Relaxed point defects in NC4Ta5 (R-3m)

Each is one defect in a periodic cell, named by the atoms that it adds and removes. Nearby atoms may have rearranged, and its site needn't be the most stable one. Unless it was free, the lattice is the bulk crystal's, which may come from another functional.

One interstitial H atom (C28HN7Ta35), relaxed in r2SCAN with the lattice free:
71
Lattice="-7.8772 -2.7287 0 14.1789 -2.7287 0 23.6315 -4.5479 12.8825" pbc="T T T"
N 1.394 -2.818 0.026
N 4.895 -2.846 0.026
N -4.709 -2.529 0.026
Ta 3.152 -1.822 1.251
Ta 4.739 -4.565 1.365
Ta 7.864 -4.566 1.356
Ta 11.036 -4.533 1.365
Ta -0.017 -1.824 1.365
Ta 6.297 -1.801 1.356
Ta 9.475 -1.826 1.356
C 15.776 -3.654 2.541
C 3.153 -3.616 2.541
C 4.706 -0.923 2.541
C 0.005 -3.646 2.556
C 6.306 -3.635 2.556
C 9.447 -3.641 2.556
C 12.605 -3.641 2.567
Ta 15.739 -5.466 3.839
Ta 9.457 -5.443 3.839
Ta 12.612 -5.442 3.825
Ta 4.741 -2.742 3.839
Ta 7.878 -2.731 3.827
Ta 11.041 -2.746 3.825
Ta 14.162 -2.734 3.825
C 7.878 -4.554 5.144
C 17.331 -4.55 5.135
C 20.479 -4.548 5.144
C 9.457 -1.82 5.144
C 11.028 -4.556 5.151
C 4.724 -4.546 5.151
C 14.186 -4.549 5.151
Ta 14.169 -6.388 6.435
Ta 17.333 -6.355 6.443
Ta 20.504 -6.37 6.435
Ta 9.444 -3.622 6.435
Ta 12.605 -3.641 6.41
Ta 15.767 -3.65 6.443
Ta 18.893 -3.646 6.443
C 9.452 -5.455 7.711
C 15.752 -5.463 7.711
C 18.911 -5.461 7.711
C 22.057 -5.46 7.732
C 25.217 -5.464 7.718
C 12.604 -5.45 7.718
C 14.172 -2.737 7.718
Ta 15.755 -7.271 9.017
Ta 18.901 -7.255 9.039
Ta 22.065 -7.283 9.017
Ta 25.191 -7.296 9.039
Ta 14.204 -4.557 9.039
Ta 17.331 -4.55 9.017
Ta 20.475 -4.555 9.017
C 26.784 -6.369 10.211
C 25.231 -9.077 10.321
C 14.156 -6.362 10.336
C 17.338 -6.4 10.321
C 20.488 -6.394 10.336
C 23.651 -6.352 10.336
C 29.904 -6.36 10.321
Ta 23.61 -8.211 11.492
Ta 29.965 -8.197 11.492
Ta 22.057 -5.46 11.514
Ta 18.898 -5.429 11.492
Ta 26.782 -8.119 11.568
Ta 25.269 -5.493 11.568
Ta 28.3 -5.496 11.568
H 26.784 -6.369 12.309
N 22.041 -7.287 12.865
N 31.51 -7.279 12.877
N 34.662 -7.261 12.865
N 23.647 -4.56 12.865
